Relaxed structures from a DFT study of Ti at the Σ11 (113)[1-10] symmetric tilt grain boundary in fcc Rh

They can include metastable forms and reference structures, such as a clean host or a free molecule. Learned potentials proposed many of the starting structures, and made any amorphous part.

A bicrystal and its third vector (Rh167Ti), relaxed in r2SCAN:
168
Lattice="9.4061 4.4566 0.0002 0 8.9132 0.0003 0 0.001 27.7482" pbc="T T T"
Rh 1.342 3.237 -0.001
Rh 4.029 3.239 0
Rh 6.718 3.24 0.001
Rh 0 7.696 0
Rh 2.685 7.696 0
Rh 5.373 7.697 0.002
Rh 8.061 7.696 0
Rh 1.342 5.67 1.266
Rh 4.028 5.669 1.266
Rh 6.716 5.671 1.268
Rh 9.405 5.669 1.267
Rh 2.686 10.126 1.267
Rh 5.374 10.127 1.268
Rh 8.062 10.126 1.266
Rh 2.686 3.653 2.325
Rh 5.373 3.654 2.326
Rh 1.342 8.108 2.327
Rh 4.031 8.106 2.325
Rh 6.717 8.11 2.326
Rh 9.404 8.109 2.325
Rh 8.059 12.563 2.325
Rh 1.342 1.631 3.505
Rh 2.686 6.086 3.508
Rh 5.378 6.088 3.51
Rh 8.06 6.086 3.505
Rh 4.03 10.543 3.505
Rh 6.712 10.545 3.51
Rh 9.404 10.542 3.508
Rh 1.342 4.053 4.646
Rh 4.029 4.054 4.644
Rh 6.718 4.053 4.644
Rh -0.001 8.51 4.645
Rh 2.685 8.51 4.645
Rh 5.372 8.51 4.644
Rh 8.062 8.51 4.644
Rh 0.001 2.029 5.788
Rh 2.683 2.029 5.788
Rh 1.342 6.484 5.791
Rh 4.029 6.485 5.789
Rh 6.719 6.485 5.79
Rh 5.372 10.941 5.79
Rh 8.061 10.942 5.789
Rh 2.686 4.46 6.94
Rh 5.374 4.462 6.935
Rh 8.063 4.461 6.933
Rh 1.342 8.92 6.942
Rh 4.027 8.917 6.933
Rh 6.716 8.919 6.935
Rh 9.404 8.916 6.94
Rh 1.342 2.443 8.091
Rh 4.044 2.433 8.061
Rh 2.688 6.891 8.083
Rh 5.374 6.889 8.082
Rh 8.046 6.89 8.061
Rh 6.717 11.346 8.082
Rh 9.403 11.348 8.083
Rh 0.004 0.419 9.229
Rh 1.342 4.868 9.24
Rh 4.026 4.868 9.233
Rh 6.717 4.868 9.231
Rh 2.681 9.332 9.229
Rh 5.373 9.324 9.231
Rh 8.064 9.325 9.233
Rh 0.013 2.838 10.377
Rh 2.671 2.838 10.378
Rh 5.366 2.841 10.364
Rh 1.342 7.267 10.361
Rh 4.032 7.315 10.353
Rh 6.724 7.298 10.364
Rh 8.058 11.771 10.353
Rh 8.07 5.28 11.543
Rh 4.02 9.736 11.543
Rh 1.342 0.828 11.568
Rh 0.006 5.258 11.565
Rh 2.678 5.258 11.565
Rh 5.369 5.273 11.551
Rh 6.721 9.73 11.551
Rh 4.026 3.239 12.603
Rh 6.741 3.254 12.603
Rh 0 7.709 12.604
Rh 2.684 7.709 12.604
Rh 5.349 7.71 12.603
Rh 8.064 7.696 12.604
Ti 1.342 3.242 12.654
Rh 1.342 5.7 13.877
Rh 4.026 5.673 13.87
Rh 6.71 5.687 13.874
Rh 9.379 5.688 13.865
Rh 2.711 10.144 13.865
Rh 5.38 10.144 13.874
Rh 8.064 10.13 13.87
Rh 1.342 3.289 15.111
Rh 4.026 3.258 15.142
Rh 6.724 3.255 15.141
Rh 5.366 7.711 15.142
Rh 8.064 7.715 15.142
Rh 2.686 7.713 15.15
Rh 9.404 12.17 15.15
Rh 1.342 0.828 16.184
Rh 0 5.271 16.202
Rh 2.685 5.271 16.202
Rh 5.374 5.274 16.199
Rh 8.066 5.278 16.202
Rh 4.025 9.734 16.202
Rh 6.716 9.731 16.199
Rh 2.691 2.832 17.397
Rh 5.376 2.84 17.377
Rh 1.342 7.295 17.385
Rh 4.029 7.296 17.385
Rh 6.714 7.296 17.378
Rh 9.399 7.289 17.397
Rh 8.061 11.752 17.385
Rh -0.001 0.414 18.518
Rh 1.342 4.87 18.521
Rh 4.03 4.872 18.519
Rh 6.716 4.873 18.522
Rh 2.685 9.327 18.518
Rh 5.374 9.329 18.522
Rh 8.06 9.329 18.519
Rh 1.342 2.438 19.667
Rh 4.03 2.44 19.664
Rh 2.687 6.896 19.667
Rh 5.373 6.896 19.667
Rh 8.06 6.897 19.665
Rh 6.717 11.353 19.667
Rh 9.403 11.352 19.667
Rh 2.686 4.463 20.813
Rh 5.374 4.465 20.813
Rh 8.061 4.464 20.812
Rh 1.342 8.92 20.812
Rh 4.03 8.92 20.812
Rh 6.716 8.921 20.813
Rh 9.404 8.92 20.813
Rh -0.001 2.032 21.959
Rh 2.685 2.032 21.959
Rh 1.342 6.488 21.957
Rh 4.03 6.488 21.959
Rh 6.719 6.489 21.955
Rh 5.371 10.946 21.955
Rh 8.06 10.945 21.959
Rh 1.342 4.057 23.103
Rh 4.029 4.057 23.103
Rh 6.717 4.056 23.101
Rh 2.686 8.513 23.103
Rh 5.373 8.513 23.102
Rh 8.061 8.513 23.103
Rh 9.405 12.969 23.103
Rh 1.342 1.634 24.241
Rh 2.686 6.089 24.241
Rh 5.374 6.089 24.242
Rh 8.06 6.09 24.241
Rh 4.031 10.546 24.241
Rh 6.716 10.545 24.242
Rh 9.405 10.546 24.241
Rh 2.686 3.655 25.423
Rh 5.374 3.654 25.422
Rh 1.342 8.111 25.422
Rh 4.031 8.111 25.422
Rh 6.717 8.111 25.423
Rh 9.404 8.111 25.423
Rh 8.06 12.568 25.422
Rh 1.342 5.673 26.481
Rh 4.03 5.673 26.48
Rh 6.717 5.673 26.481
Rh 9.404 5.672 26.48
Rh 2.687 10.129 26.48
Rh 5.373 10.13 26.481
Rh 8.06 10.13 26.48

A bicrystal and its third vector (Rh71Ti), relaxed in r2SCAN:
72
Lattice="4.0312 4.4566 -0.0005 -4.0312 4.4566 -0.0005 0 -0.003 27.7588" pbc="T T T"
Rh -1.344 3.238 0.002
Rh 1.344 3.237 0.002
Rh 0.001 7.694 0.002
Rh 0.001 1.21 1.266
Rh -1.344 5.667 1.265
Rh 1.344 5.668 1.268
Rh -0.001 3.649 2.328
Rh 2.688 3.649 2.327
Rh -2.687 3.652 2.33
Rh -1.349 1.627 3.509
Rh 1.344 1.629 3.507
Rh 0.005 6.084 3.509
Rh 1.344 4.049 4.646
Rh -1.344 4.05 4.647
Rh 0 8.507 4.647
Rh 0.001 2.025 5.79
Rh -1.345 6.482 5.789
Rh 1.344 6.481 5.796
Rh -2.687 4.464 6.942
Rh -0.003 4.455 6.938
Rh 2.69 4.455 6.938
Rh -1.358 2.426 8.07
Rh 1.344 2.438 8.089
Rh 0.015 6.882 8.069
Rh 0.008 0.414 9.241
Rh -1.352 4.871 9.24
Rh 1.344 4.867 9.243
Rh 0.025 2.859 10.365
Rh -1.368 7.316 10.364
Rh 1.344 7.275 10.369
Rh -2.687 5.274 11.568
Rh 0.003 5.273 11.565
Rh 2.684 5.273 11.565
Rh -1.311 3.237 12.612
Rh -0.032 7.694 12.612
Ti 1.344 3.235 12.661
Rh -0.024 1.204 13.867
Rh -1.32 5.661 13.866
Rh 1.344 5.693 13.885
Rh 1.344 3.275 15.119
Rh -1.332 3.246 15.158
Rh -0.012 7.702 15.157
Rh -2.687 5.272 16.19
Rh -0.002 5.265 16.212
Rh 2.69 5.265 16.212
Rh -0.002 2.822 17.409
Rh -1.341 7.279 17.408
Rh 1.344 7.284 17.385
Rh 0.003 0.403 18.528
Rh -1.347 4.859 18.527
Rh 1.344 4.859 18.533
Rh -1.343 2.427 19.676
Rh 1.344 2.427 19.679
Rh -0.001 6.884 19.676
Rh -2.687 4.453 20.824
Rh -0.001 4.452 20.823
Rh 2.688 4.452 20.823
Rh 0 2.02 21.972
Rh -1.343 6.477 21.971
Rh 1.344 6.479 21.962
Rh -1.343 4.045 23.114
Rh 1.344 4.046 23.111
Rh 0 8.502 23.113
Rh -1.345 1.621 24.255
Rh 1.344 1.622 24.252
Rh 0.002 6.078 24.255
Rh -2.687 3.645 25.433
Rh 0 3.644 25.433
Rh 2.688 3.645 25.433
Rh 0 1.206 26.494
Rh -1.343 5.663 26.493
Rh 1.344 5.663 26.494
